Relaxed point defects in LiTaO3 (Pnma)

Each is one defect in a periodic cell, named by the atoms that it adds and removes. Nearby atoms may have rearranged, and its site needn't be the most stable one. Unless it was free, the lattice is the bulk crystal's, which may come from another functional.

One O vacancy (Li16O47Ta16, charge +2), loosely relaxed in r2SCAN:
79
Lattice="5.076 -8.4988 0 5.076 8.4988 0 5.076 0 9.4037" pbc="T T T"
Li 5.051 -4.154 0.05
Li 5.05 8.401 0.05
Ta 7.817 2.124 0.173
Ta 2.849 2.125 0.35
O 5.624 -2.145 0.899
O 6.514 0.887 0.943
O 6.514 3.361 0.943
O 5.623 6.394 0.899
O 6.578 -5.146 1.142
O 1.502 0.897 1.141
O 3.915 -5.092 1.301
O 8.991 0.841 1.302
O 4.034 0.856 1.37
O 4.034 3.392 1.372
O 8.156 -2.155 1.451
O 3.081 -2.095 1.452
Ta 5.175 -6.375 1.925
Ta 5.357 2.124 2.07
Li 7.62 -4.007 2.244
Li 2.544 -0.245 2.243
Li 7.564 -0.123 2.257
Li 7.563 4.369 2.258
Ta 4.797 -2.115 2.63
Ta 9.873 -2.134 2.629
O 6.131 -3.35 3.335
O 11.207 -0.901 3.335
O 6.103 -0.835 3.321
O 6.923 2.125 3.304
O 6.102 5.085 3.322
O 8.655 -3.366 3.747
O 3.581 -0.884 3.747
O 8.655 -0.844 3.701
O 4.078 2.122 3.705
O 9.729 2.126 3.716
O 8.654 5.092 3.7
Ta 7.338 -2.095 4.426
Ta 7.34 6.345 4.424
Li 5.115 -4.206 4.695
Li 10.192 -0.053 4.703
Li 10.162 -4.094 4.826
Li 5.088 -0.153 4.825
Ta 7.91 2.124 4.964
Ta 8.084 -6.376 5.277
O 6.641 -5.112 5.604
O 10.708 -2.184 5.607
O 5.632 -2.064 5.607
O 11.716 0.861 5.604
O 6.623 0.88 5.719
O 6.623 3.369 5.719
O 9.146 0.868 6.02
O 9.147 3.381 6.018
O 9.223 -5.105 6.23
O 8.168 -2.124 6.157
O 4.146 0.854 6.232
O 8.167 6.373 6.156
Ta 10.427 2.125 6.748
Ta 5.498 2.124 6.927
Li 7.584 -4.083 6.968
Li 12.661 -0.171 6.968
Li 7.657 -0.109 6.987
Li 7.657 4.359 6.985
Ta 9.87 -2.152 7.333
Ta 9.87 6.4 7.332
O 12.2 2.125 7.818
O 11.192 -3.417 8.043
O 11.187 -0.885 8.012
O 6.117 -0.834 8.043
O 7.11 2.125 8.044
O 11.187 5.134 8.012
O 8.637 -3.383 8.436
O 8.657 -0.867 8.421
O 13.714 -0.868 8.436
O 8.656 5.115 8.42
O 9.632 2.126 8.472
O 9.654 -6.375 8.608
Ta 7.327 -2.112 9.123
Ta 12.404 -2.14 9.122
Li 10.132 -0.037 9.386
Li 10.131 4.28 9.384

One Ta vacancy (Li16O48Ta15, charge -5), loosely relaxed in r2SCAN:
79
Lattice="5.076 -8.4988 0 5.076 8.4988 0 5.076 0 9.4037" pbc="T T T"
Li 5.081 0.1 0.029
Li 5.095 4.147 0.027
Ta 2.785 2.166 0.271
Ta 8.118 2.121 0.403
O 6.848 -4.799 0.641
O 1.718 0.711 0.68
O 5.6 -2.145 0.915
O 5.606 6.368 0.913
O 6.513 0.893 1.016
O 6.524 3.355 1.017
O 3.93 -4.992 1.248
O 8.991 0.724 1.239
O 8.148 -2.151 1.439
O 3.07 -2.104 1.435
O 4.056 0.884 1.484
O 4.073 3.396 1.5
Ta 5.413 2.124 2.105
Li 7.465 -4.519 2.436
Li 7.618 0.117 2.352
Li 2.373 0.308 2.423
Li 7.628 4.106 2.368
Ta 4.724 -2.135 2.609
Ta 9.803 -2.123 2.608
O 7.244 -6.357 3.29
O 6.075 -3.368 3.331
O 6.06 -0.871 3.309
O 11.148 -0.882 3.318
O 7.114 2.121 3.276
O 6.065 5.116 3.313
O 8.6 -3.377 3.737
O 3.52 -0.871 3.729
O 8.604 -0.859 3.71
O 8.607 5.105 3.709
O 4.653 2.114 3.954
O 9.576 2.111 4.032
Ta 7.27 -2.109 4.432
Li 10.19 0.364 4.408
Li 10.195 3.863 4.398
Ta 7.27 6.361 4.425
Li 5.07 0.115 4.629
Li 5.07 4.126 4.622
Ta 7.923 -6.377 4.974
Ta 8.009 2.116 5.007
O 5.622 -2.083 5.609
O 10.697 -2.148 5.601
O 6.606 3.426 5.633
O 6.593 -5.101 5.687
O 6.608 0.816 5.651
O 11.671 0.843 5.685
O 9.132 -5.082 6.097
O 8.158 -2.091 6.118
O 4.06 0.826 6.109
O 8.159 6.332 6.111
O 9.158 0.816 6.203
O 9.156 3.421 6.186
Ta 5.415 2.127 6.699
Ta 10.488 2.122 6.827
Li 7.591 4.082 7.143
Li 7.608 -4.419 7.202
Li 7.588 0.169 7.177
Li 12.682 0.15 7.213
Ta 9.817 -2.102 7.302
Ta 9.812 6.345 7.308
O 7.112 2.144 7.827
O 11.113 -3.415 7.955
O 6.05 -0.859 7.995
O 12.146 2.118 7.962
O 11.179 -0.917 8.07
O 11.178 5.137 8.052
O 9.662 -6.373 8.43
O 8.602 -3.304 8.401
O 13.667 -0.988 8.41
O 8.641 -0.831 8.418
O 8.655 5.05 8.396
O 9.591 2.131 8.544
Ta 7.283 -2.042 9.144
Ta 12.35 -2.275 9.157
Li 10.214 -8.278 9.389
Li 10.206 -4.472 9.38

One Ta vacancy (Li16O48Ta15, charge -4, atomic moments summing to 0.8 μB), loosely relaxed in r2SCAN:
79
Lattice="5.076 -8.4988 0 5.076 8.4988 0 5.076 0 9.4037" pbc="T T T"
Li 5.076 0.046 0.027
Li 5.097 4.2 0.023
Ta 8.012 2.118 0.314
Ta 2.782 2.197 0.262
O 6.864 -4.759 0.657
O 1.698 0.781 0.718
O 5.605 -2.119 0.919
O 5.615 6.322 0.916
O 6.555 0.887 0.973
O 6.575 3.367 0.973
O 3.939 -5.066 1.268
O 8.996 0.786 1.256
O 3.084 -2.144 1.436
O 8.164 -2.122 1.442
O 4.084 0.876 1.484
O 4.117 3.424 1.51
Ta 5.392 2.125 2.116
Li 7.607 0.171 2.441
Li 2.369 0.319 2.441
Li 7.468 -4.5 2.463
Li 7.621 4.048 2.458
Ta 9.812 -2.151 2.616
Ta 4.734 -2.114 2.622
O 7.261 -6.342 3.282
O 6.076 -3.35 3.339
O 11.149 -0.901 3.313
O 6.072 -0.842 3.307
O 7.105 2.117 3.263
O 6.079 5.087 3.314
O 8.6 -3.383 3.74
O 3.517 -0.863 3.723
O 8.614 -0.864 3.72
O 8.62 5.109 3.718
O 4.658 2.109 3.941
O 9.561 2.099 4.028
Ta 7.275 -2.101 4.434
Li 10.184 0.355 4.402
Li 10.197 3.848 4.377
Ta 7.278 6.356 4.423
Li 5.067 0.068 4.673
Li 5.065 4.165 4.656
Ta 7.907 -6.379 4.977
Ta 8.003 2.112 5.001
O 10.694 -2.179 5.598
O 5.619 -2.03 5.612
O 6.601 3.414 5.626
O 6.578 -5.105 5.677
O 6.605 0.825 5.659
O 11.657 0.841 5.673
O 9.124 -5.087 6.093
O 8.152 -2.129 6.131
O 4.054 0.831 6.11
O 8.155 6.366 6.12
O 9.137 0.815 6.202
O 9.134 3.415 6.173
Ta 5.403 2.129 6.696
Ta 10.456 2.122 6.805
Li 7.598 -4.361 7.13
Li 12.671 0.079 7.145
Li 7.588 4.114 7.12
Li 7.586 0.143 7.181
Ta 9.825 -2.131 7.303
Ta 9.817 6.371 7.315
O 7.099 2.161 7.841
O 12.15 2.113 7.933
O 11.119 -3.427 7.963
O 6.063 -0.86 8.028
O 11.176 5.133 8.022
O 11.179 -0.93 8.053
O 9.644 -6.373 8.437
O 8.611 -3.36 8.421
O 13.672 -0.955 8.435
O 8.64 -0.868 8.428
O 8.66 5.07 8.391
O 9.603 2.137 8.535
Ta 7.289 -2.091 9.145
Ta 12.356 -2.266 9.166
Li 10.23 -8.272 9.37
Li 10.215 -4.48 9.354

One interstitial O atom (Li16O49Ta16, charge -2), loosely relaxed in r2SCAN:
81
Lattice="5.076 -8.4988 0 5.076 8.4988 0 5.076 0 9.4037" pbc="T T T"
Li 5.089 -8.491 0.024
Li 5.101 -0.111 0.041
O 2.732 4.286 0.036
Li 5.058 -4.275 0.11
Ta 7.885 2.107 0.296
Ta 2.777 2.347 0.361
O 5.673 -2.307 0.883
O 5.641 6.353 0.895
O 1.499 0.883 0.97
O 6.55 0.851 0.962
O 6.557 3.364 0.972
O 4.015 0.951 1.296
O 6.369 -5.231 1.39
O 3.116 -2.248 1.426
O 8.192 -2.035 1.436
O 9.065 0.761 1.35
O 3.961 -5.253 1.484
O 4.129 3.419 1.678
Li 7.613 -0.215 2.144
Ta 5.372 2.09 2.139
Ta 5.317 -6.578 2.179
Li 7.584 -4.024 2.201
Li 2.575 0.163 2.348
Li 7.6 4.265 2.346
Ta 4.802 -2.156 2.585
Ta 9.873 -2.115 2.603
O 6.119 -0.842 3.194
O 11.164 -0.799 3.28
O 7.061 2.168 3.293
O 6.122 5.153 3.316
O 7.066 -6.657 3.363
O 6.131 -3.356 3.385
O 3.6 -0.82 3.556
O 8.658 -3.347 3.7
O 8.648 -0.822 3.728
O 8.662 5.162 3.781
O 4.54 1.924 3.878
O 9.599 1.97 3.912
Ta 7.341 -2.077 4.41
Ta 7.345 6.487 4.371
Li 5.088 0.047 4.617
Li 10.173 -4.178 4.737
Li 10.152 4.22 4.688
Li 10.143 -0.032 4.797
Ta 7.902 -6.461 5.029
Ta 7.892 2.084 5.001
O 5.651 -1.903 5.487
O 6.573 -5.143 5.648
O 10.708 -2.074 5.557
O 6.593 0.845 5.733
O 6.584 3.364 5.702
O 11.644 0.834 5.783
O 9.1 3.352 6.019
O 8.182 6.874 5.982
O 9.113 -5.13 6.063
O 8.174 -2.235 6.117
O 4.083 0.828 6.179
O 9.123 0.849 6.207
Ta 5.364 2.151 6.824
Ta 10.429 2.167 6.818
Li 7.584 -4.19 7.007
Li 12.634 -0.095 7.094
Ta 9.889 6.676 7.192
Ta 9.872 -2.191 7.3
Li 7.649 0.238 7.303
Li 7.656 3.946 7.272
O 8.759 5.328 7.768
O 11.081 -3.533 7.883
O 11.195 5.288 7.93
O 7.047 2.103 8.012
O 12.117 2.182 7.966
O 11.235 -1.021 8.056
O 6.186 -0.73 8.091
O 8.614 -3.424 8.436
O 8.706 -0.917 8.426
O 9.584 -6.327 8.529
O 13.735 -0.847 8.487
O 9.568 2.367 8.512
Ta 12.498 -2.348 9.073
Ta 7.315 -2.124 9.105
Li 10.036 4.276 9.276

One interstitial O atom (Li16O49Ta16, charge -1, atomic moments summing to 0.9 μB), loosely relaxed in r2SCAN:
81
Lattice="5.076 -8.4988 0 5.076 8.4988 0 5.076 0 9.4037" pbc="T T T"
Li 5.091 -0.078 0.03
Li 10.163 0 0.033
Li 5.043 -4.248 0.067
Ta 7.896 2.112 0.287
Ta 2.822 2.241 0.332
O 5.652 -2.269 0.884
O 5.629 6.361 0.899
O 6.573 0.844 0.962
O 1.505 0.881 0.972
O 6.583 3.363 0.982
O 6.463 -5.187 1.252
O 4.03 0.901 1.309
O 3.105 -2.222 1.434
O 8.172 -2.028 1.437
O 9.094 0.798 1.372
O 4.008 -5.201 1.455
O 4.136 3.379 1.633
Ta 5.337 -6.502 2.149
Ta 5.389 2.066 2.142
Li 7.624 -4.052 2.236
Li 7.627 -0.183 2.183
Li 2.564 0.163 2.383
Li 7.605 4.259 2.361
Ta 4.79 -2.145 2.602
Ta 9.876 -2.101 2.616
O 6.112 -0.842 3.221
O 7.068 -6.576 3.326
O 11.172 -0.804 3.295
O 7.072 2.169 3.287
O 6.122 5.158 3.328
O 6.126 -3.361 3.369
O 3.591 -0.826 3.604
O 8.66 -3.344 3.702
O 8.645 -0.821 3.736
O 8.659 5.156 3.774
O 4.541 1.91 3.863
O 9.607 2.011 3.879
Ta 7.335 -2.082 4.409
Ta 7.34 6.47 4.396
Li 5.085 0.038 4.64
Li 10.148 4.208 4.68
Li 10.171 -4.17 4.75
Li 10.149 -0.005 4.762
Ta 7.907 -6.45 5.009
Ta 7.9 2.086 4.998
O 5.647 -1.942 5.52
O 10.702 -2.063 5.57
O 6.569 -5.143 5.654
O 6.598 0.836 5.713
O 6.573 3.352 5.701
O 11.652 0.839 5.751
O 9.098 3.356 6.037
O 8.191 6.766 6.032
O 9.11 -5.144 6.055
O 8.162 -2.23 6.124
O 4.069 0.82 6.158
O 9.133 0.85 6.182
Ta 5.357 2.12 6.808
Ta 10.441 2.159 6.808
Li 7.589 -4.19 6.995
Li 12.658 -0.092 7.058
Li 7.635 0.203 7.249
Li 7.58 3.961 7.227
Ta 9.899 6.598 7.227
Ta 9.849 -2.157 7.294
O 11.064 -3.475 7.909
O 8.653 5.285 7.892
O 11.209 -0.957 8.05
O 7.058 2.074 7.996
O 12.118 2.166 7.969
O 11.148 5.241 7.966
O 6.158 -0.755 8.069
O 8.589 -3.414 8.434
O 8.679 -0.897 8.434
O 9.592 -6.331 8.521
O 13.73 -0.844 8.481
O 9.579 2.335 8.521
Ta 12.433 -2.226 9.089
Ta 7.319 -2.123 9.125
Li 10.132 4.205 9.373
O 7.818 4.298 9.398

One interstitial Li atom (Li17O48Ta16, charge +1), loosely relaxed in r2SCAN:
81
Lattice="5.076 -8.4988 0 5.076 8.4988 0 5.076 0 9.4037" pbc="T T T"
Li 5.089 4.347 0.07
Ta 2.901 2.171 0.304
Ta 7.912 2.161 0.255
Li 9.603 -0.775 0.47
O 5.641 -2.137 0.926
O 6.612 -5.083 0.957
O 1.574 0.902 1.046
O 6.615 0.896 0.98
O 6.608 3.412 0.97
O 5.627 6.263 0.971
O 9.198 0.882 1.274
O 4.066 -5.106 1.404
O 8.228 -1.928 1.407
O 4.079 0.905 1.398
O 4.081 3.426 1.418
O 3.096 -2.071 1.473
Ta 5.395 -6.343 2.093
Ta 5.409 2.157 2.107
Li 7.642 -0.051 2.309
Li 2.572 -0.029 2.355
Li 7.63 4.211 2.397
Li 7.594 -4.361 2.459
Ta 4.782 -2.11 2.643
Ta 9.853 -2.174 2.711
O 7.087 -6.252 3.258
O 6.11 -3.362 3.35
O 11.176 -0.889 3.332
O 6.1 -0.842 3.331
O 7.096 2.185 3.254
O 6.127 5.079 3.368
O 8.622 -3.385 3.744
O 8.661 5.116 3.732
O 3.564 -0.865 3.77
O 8.642 -0.866 3.763
O 9.62 2.057 3.796
O 4.553 2.151 3.823
Ta 7.324 6.36 4.447
Ta 7.299 -2.099 4.451
Li 5.08 -4.18 4.746
Li 10.155 -4.242 4.703
Li 5.067 0.036 4.707
Li 10.16 0.032 4.694
Ta 7.906 -6.317 4.977
Ta 7.935 2.135 4.973
O 5.611 -2.058 5.628
O 10.685 -2.11 5.603
O 6.572 -5.074 5.69
O 6.589 0.905 5.661
O 11.668 0.909 5.658
O 6.612 3.424 5.68
O 9.108 -5.037 6.056
O 4.053 0.931 6.091
O 9.132 0.882 6.097
O 9.122 3.402 6.073
O 8.137 -2.135 6.169
O 8.149 6.286 6.167
Ta 5.377 2.215 6.712
Ta 10.452 2.152 6.782
Li 7.632 4.403 6.966
Li 7.6 -4.198 7.051
Li 7.611 0.095 7.105
Li 12.66 0.063 7.062
Ta 9.822 -2.118 7.312
Ta 9.838 6.373 7.333
O 12.14 2.126 7.95
O 11.153 -3.384 8.006
O 11.148 -0.864 8.027
O 7.01 1.969 8.017
O 11.166 5.138 8.025
O 6.023 -0.846 8.16
O 8.612 -0.856 8.441
O 13.652 -0.864 8.374
O 9.609 -6.228 8.456
O 8.626 -3.374 8.456
O 9.595 2.161 8.502
O 8.621 5.122 8.469
Li 5.657 0.816 8.936
Ta 12.329 -2.13 9.127
Ta 7.321 -2.124 9.17
Li 10.147 -4.304 9.36
Li 10.15 0.049 9.392

One interstitial Ta atom (Li16O48Ta17, charge +5), loosely relaxed in r2SCAN:
81
Lattice="5.076 -8.4988 0 5.076 8.4988 0 5.076 0 9.4037" pbc="T T T"
Li 5.074 -0.22 0.063
Ta 7.635 2.071 0.084
Li 5.131 4.411 0.089
Li 4.896 -3.775 0.199
Li 9.814 -0.723 0.247
Ta 3.178 1.993 0.326
Ta 5.46 -6.555 0.42
O 1.725 0.64 0.808
O 5.642 -2.101 0.919
O 6.505 0.822 0.915
O 9.071 0.839 0.95
O 5.652 6.255 0.933
O 6.68 3.374 0.997
O 6.762 -5.231 1.112
O 3.118 -2.16 1.445
O 8.232 -2.07 1.394
O 4.202 3.295 1.399
O 4.137 0.787 1.499
O 4.423 -5.216 1.57
Li 7.881 -3.944 2.002
Ta 5.478 2.06 2.236
Li 7.675 4.381 2.232
Li 7.682 -0.066 2.251
Li 2.424 0.081 2.496
Ta 4.721 -2.02 2.619
Ta 9.899 -2.181 2.661
Ta 5.694 -5.297 3.137
O 7.15 -6.483 3.224
O 6.143 -3.399 3.241
O 7.153 2.007 3.23
O 11.209 -0.959 3.348
O 6.124 -0.854 3.323
O 6.154 5.008 3.327
O 8.767 5.045 3.645
O 8.639 -3.4 3.687
O 8.675 -0.872 3.696
O 3.536 -0.903 3.792
O 4.563 2 3.886
O 9.606 1.999 3.938
Ta 7.369 -2.089 4.418
Ta 7.297 6.26 4.427
Li 10.147 0.06 4.544
Li 10.111 -4.109 4.787
Li 5.067 -0.147 4.818
Ta 7.976 -6.446 5.015
Ta 7.871 2.058 4.982
Li 9.766 4.803 5.194
O 6.432 -5.135 5.284
O 10.728 -2.254 5.593
O 5.646 -2.091 5.585
O 11.637 0.832 5.602
O 6.534 0.873 5.744
O 6.543 3.358 5.664
O 9.017 -5.103 6.014
O 8.163 -2.095 6.126
O 9.05 0.764 6.059
O 9.028 3.325 6.083
O 8.234 6.075 6.085
O 4.023 0.87 6.164
Ta 10.367 2.041 6.604
Ta 5.364 2.186 6.694
Li 7.561 -4.119 6.945
Li 7.545 -0.147 7.012
Li 12.609 -0.066 6.98
Li 7.574 4.342 7.034
Ta 9.841 -2.124 7.301
Ta 9.857 6.352 7.33
O 11.999 2.156 7.764
O 11.161 -0.885 7.988
O 11.187 5.125 8.006
O 11.131 -3.407 8.074
O 6.021 -0.856 8.091
O 6.742 2.119 8.207
O 13.644 -0.921 8.296
O 9.361 -6.024 8.386
O 8.599 -3.337 8.397
O 8.632 -0.836 8.419
O 9.542 1.982 8.392
O 8.644 5.078 8.471
Ta 12.366 -2.155 9.089
Ta 7.31 -2.071 9.125

One interstitial Ta atom (Li16O48Ta17, charge +4, atomic moments summing to 0.8 μB), loosely relaxed in r2SCAN:
81
Lattice="5.076 -8.4988 0 5.076 8.4988 0 5.076 0 9.4037" pbc="T T T"
Li 5.09 -0.186 0.067
Ta 7.683 2.105 0.142
Li 5.127 4.4 0.099
Li 4.874 -3.765 0.169
Li 9.86 -0.683 0.225
Ta 3.166 2.018 0.324
Ta 5.478 -6.543 0.456
O 1.748 0.633 0.821
O 5.632 -2.087 0.902
O 6.525 0.84 0.942
O 5.643 6.267 0.927
O 6.78 -5.146 1.008
O 9.075 0.825 0.973
O 6.645 3.385 1.021
O 3.119 -2.179 1.436
O 8.217 -2.103 1.402
O 4.19 3.307 1.424
O 4.294 -5.138 1.455
O 4.142 0.797 1.497
Li 7.862 -3.983 2.044
Li 7.698 -0.059 2.246
Ta 5.47 2.067 2.241
Li 7.673 4.376 2.227
Li 2.433 0.126 2.514
Ta 4.734 -2.046 2.611
Ta 9.896 -2.181 2.659
Ta 5.585 -5.364 3.017
O 7.173 -6.428 3.214
O 6.133 -3.427 3.21
O 11.209 -0.955 3.341
O 6.122 -0.87 3.324
O 7.142 2.022 3.255
O 6.149 5.016 3.33
O 8.754 5.036 3.648
O 8.646 -3.41 3.698
O 8.669 -0.886 3.69
O 3.544 -0.915 3.779
O 4.573 2.001 3.901
O 9.566 1.964 3.923
Ta 7.358 -2.115 4.407
Ta 7.305 6.264 4.423
Li 10.14 0.066 4.541
Li 10.123 -4.127 4.787
Li 5.063 -0.126 4.802
Ta 7.951 -6.417 5
Ta 7.865 2.049 5.01
Li 9.85 4.73 5.143
O 6.449 -5.149 5.399
O 10.727 -2.238 5.586
O 5.642 -2.12 5.578
O 11.643 0.829 5.606
O 6.542 3.352 5.684
O 6.535 0.857 5.754
O 9.029 -5.097 6.019
O 8.161 -2.08 6.113
O 9.071 0.766 6.073
O 9.037 3.315 6.092
O 8.225 6.082 6.087
O 4.015 0.871 6.158
Ta 10.399 2.044 6.634
Ta 5.347 2.174 6.71
Li 7.559 -4.148 6.952
Li 7.551 -0.143 7.014
Li 12.623 -0.027 7.017
Li 7.577 4.325 7.033
Ta 9.845 -2.108 7.29
Ta 9.853 6.331 7.322
O 12.009 2.114 7.827
O 11.17 -0.88 7.989
O 11.186 5.113 8.014
O 11.128 -3.396 8.055
O 6.027 -0.873 8.071
O 6.754 2.097 8.204
O 13.655 -0.939 8.305
O 9.364 -6.024 8.391
O 8.597 -3.325 8.375
O 8.638 -0.833 8.42
O 9.546 2.006 8.409
O 8.644 5.065 8.462
Ta 12.37 -2.167 9.091
Ta 7.313 -2.068 9.122

O in place of one Li atom (Li15O49Ta16, charge +1), loosely relaxed in r2SCAN:
80
Lattice="5.076 -8.4988 0 5.076 8.4988 0 5.076 0 9.4037" pbc="T T T"
Li 5.102 -0.055 0.043
Li 5.057 4.307 0.009
O 9.7 -0.108 0.128
Ta 7.852 2.198 0.2
Ta 2.852 2.125 0.272
O 6.609 -5.096 0.939
O 5.626 -2.173 0.934
O 6.593 3.428 0.946
O 5.689 6.095 0.935
O 6.602 0.91 1.002
O 1.533 0.884 1.069
O 9.082 0.719 1.186
O 4.065 0.879 1.343
O 8.192 -2.058 1.442
O 4.056 3.399 1.398
O 4.051 -5.218 1.46
O 3.119 -2.006 1.456
Ta 5.475 -6.39 2.092
Ta 5.371 2.148 2.086
Li 2.588 -0.159 2.238
Li 7.579 -0.206 2.256
Li 7.597 -4.354 2.437
Li 7.616 4.135 2.484
Ta 9.899 -2.181 2.619
Ta 4.77 -2.114 2.672
O 7.023 -6.147 3.288
O 6.12 -3.381 3.32
O 6.106 -0.868 3.346
O 11.188 -0.879 3.296
O 7.019 2.286 3.275
O 6.149 5.12 3.415
O 8.674 -3.415 3.706
O 8.653 -0.902 3.717
O 3.569 -0.822 3.748
O 9.537 1.823 3.695
O 4.487 2.036 3.786
O 8.653 5.167 3.783
Ta 7.358 -2.156 4.418
Ta 7.32 6.44 4.477
Li 5.065 0.125 4.64
Li 10.125 0.069 4.627
Li 10.189 -4.221 4.759
Li 5.109 -4.098 4.795
Ta 7.924 -6.336 4.998
Ta 7.89 2.098 4.964
O 5.638 -2.219 5.584
O 11.669 0.892 5.639
O 6.566 -5.088 5.69
O 10.732 -2.072 5.654
O 6.592 0.855 5.667
O 6.572 3.367 5.743
O 9.099 3.381 5.984
O 9.108 -5.098 6.057
O 8.188 -2.236 6.146
O 4.062 0.89 6.135
O 9.136 0.864 6.103
O 8.19 6.546 6.219
Ta 5.37 2.149 6.828
Ta 10.425 2.156 6.756
Li 7.626 -4.146 6.973
Li 12.676 0.029 7.015
Li 7.633 4.333 7.012
Li 7.619 0.133 7.163
Ta 9.843 -2.131 7.343
Ta 9.938 6.382 7.288
O 12.111 2.083 7.916
O 11.153 -3.41 8.045
O 6.149 -0.916 8.003
O 7.037 1.982 7.993
O 11.172 5.08 7.984
O 11.27 -0.899 8.077
O 8.685 -0.881 8.422
O 8.642 5.222 8.421
O 9.556 -6.115 8.5
O 8.617 -3.394 8.471
O 9.578 2.248 8.473
O 13.718 -0.634 8.623
Ta 12.313 -2.172 9.196
Ta 7.308 -2.147 9.157
Li 10.113 -4.357 9.377

O in place of one Li atom (Li15O49Ta16, charge -1), loosely relaxed in r2SCAN:
80
Lattice="5.076 -8.4988 0 5.076 8.4988 0 5.076 0 9.4037" pbc="T T T"
Li 5.081 -0.104 0.028
Li 5.105 4.289 0.031
Ta 7.93 2.087 0.229
Ta 2.873 2.169 0.261
O 6.634 -5.015 0.922
O 5.58 -2.064 0.869
O 6.666 0.804 0.949
O 6.623 3.318 0.948
O 5.659 6.001 0.885
O 1.581 1.01 1.105
O 9.678 -0.422 1.199
O 4.059 -5.156 1.387
O 8.088 -2.399 1.432
O 3.05 -2.01 1.429
O 4.095 0.849 1.353
O 4.096 3.359 1.394
O 9.194 0.892 1.572
Ta 5.518 -6.236 2.131
Ta 5.391 2.084 2.083
Li 2.529 -0.174 2.228
Li 7.668 -4.147 2.322
Li 7.592 4.294 2.303
Ta 9.819 -2.047 2.508
Li 7.564 0.143 2.488
Ta 4.761 -2.082 2.6
O 7.095 2.056 3.247
O 7.122 -6.092 3.295
O 6.103 -3.341 3.303
O 6.079 -0.819 3.298
O 11.196 -0.85 3.347
O 6.108 5.148 3.322
O 8.665 -3.306 3.745
O 3.558 -0.852 3.723
O 8.594 -0.798 3.727
O 8.651 5.131 3.662
O 4.55 2.093 3.797
O 9.648 2.212 3.825
Ta 7.309 -2.081 4.417
Ta 7.278 6.37 4.385
Li 5.07 -4.228 4.68
Li 10.157 -4.129 4.727
Li 10.16 -0.045 4.719
Li 5.063 -0.054 4.752
Ta 7.953 -6.318 4.999
Ta 7.938 2.12 4.969
O 5.604 -2.051 5.585
O 10.678 -2.114 5.606
O 11.685 0.912 5.636
O 6.599 -5.074 5.702
O 6.607 0.861 5.686
O 6.595 3.37 5.657
O 9.151 -5.091 6.077
O 8.139 -2.109 6.149
O 4.066 0.884 6.114
O 9.145 0.878 6.074
O 9.121 3.399 6.079
O 8.148 6.297 6.104
Ta 5.403 2.123 6.804
Ta 10.46 2.154 6.77
Li 7.613 4.379 6.929
Li 7.622 -4.178 7.014
Li 12.654 -0.03 7.017
Li 7.595 -0.004 7.076
Ta 9.828 -2.109 7.326
Ta 9.832 6.373 7.319
O 12.164 2.1 7.936
O 11.15 -3.401 7.998
O 6.081 -0.906 8.042
O 11.144 -0.863 7.991
O 7.076 2.089 7.966
O 11.161 5.08 7.952
O 8.609 -3.377 8.437
O 8.619 -0.857 8.424
O 13.627 -0.942 8.361
O 8.633 5.056 8.396
O 9.611 -6.27 8.504
O 9.632 2.137 8.487
Ta 12.382 -2.19 9.118
Ta 7.253 -2.132 9.105
Li 10.113 -4.331 9.32

O in place of one Li atom (Li15O49Ta16, charge -3), loosely relaxed in r2SCAN:
80
Lattice="5.076 -8.4988 0 5.076 8.4988 0 5.076 0 9.4037" pbc="T T T"
Li 4.965 -4.05 0.116
Li 5.172 4.258 0.1
Ta 8.153 1.953 0.226
Ta 2.868 2.107 0.308
O 5.604 -2.345 0.913
O 6.609 -5.134 0.961
O 6.641 0.822 0.976
O 6.672 3.312 0.952
O 5.634 6.151 0.952
O 1.598 0.841 1.075
O 8.155 -2.101 1.398
O 4.106 0.871 1.393
O 4.093 3.37 1.411
O 4.138 -5.225 1.464
O 3.097 -1.855 1.475
O 9.141 0.791 1.571
Ta 5.503 2.112 2.021
Ta 5.427 -6.485 2.149
Li 7.638 -0.227 2.155
Li 2.634 -0.115 2.321
Li 7.581 -4.294 2.448
Li 7.657 4.005 2.448
Ta 9.819 -2.154 2.642
Ta 4.766 -2.112 2.617
O 6.041 -0.79 3.187
O 7.102 -6.19 3.277
O 11.201 -0.9 3.265
O 7.125 2.197 3.27
O 6.141 -3.286 3.399
O 6.104 5.078 3.426
O 8.691 -0.817 3.64
O 8.662 5.104 3.625
O 8.613 -3.277 3.75
O 3.562 -0.867 3.848
O 4.582 2.104 3.754
O 9.675 1.963 3.893
Ta 7.306 6.341 4.435
Ta 7.282 -1.917 4.481
Li 5.121 0.19 4.624
Li 5.218 3.868 4.591
Li 10.259 -0.044 4.702
Li 10.151 4.238 4.739
Ta 7.991 -6.314 4.969
Ta 7.925 1.858 4.973
O 6.972 0.249 5.297
O 5.59 -2.13 5.603
O 10.755 -1.89 5.628
O 11.801 0.848 5.622
O 6.518 2.945 5.75
O 6.563 -5.144 5.762
O 9.081 -5.018 5.95
O 8.187 -2.079 6.138
O 4.178 0.995 6.084
O 9.078 3.212 6.078
O 8.172 5.983 6.087
O 9.291 0.677 6.2
Ta 10.511 2.047 6.796
Li 7.595 4.161 6.924
Ta 10.185 -6.219 7.234
Li 7.721 -4.243 7.18
Li 7.46 0.101 7.156
Li 12.765 0.178 7.185
Ta 9.798 -1.915 7.319
Ta 9.842 6.249 7.324
O 11.069 -3.345 7.907
O 6.049 -0.935 7.965
O 12.092 1.835 7.988
O 6.947 2.024 8.032
O 11.178 -0.839 8.143
O 11.19 5.076 8.063
O 13.625 -1.109 8.258
O 9.08 -5.19 8.379
O 8.593 -3.013 8.473
O 8.573 -0.617 8.469
O 9.584 2.128 8.511
O 8.58 4.927 8.457
O 9.565 -7.428 8.597
Ta 12.358 -2.27 9.092
Ta 7.224 -1.931 9.182
Li 10.174 0.214 9.319
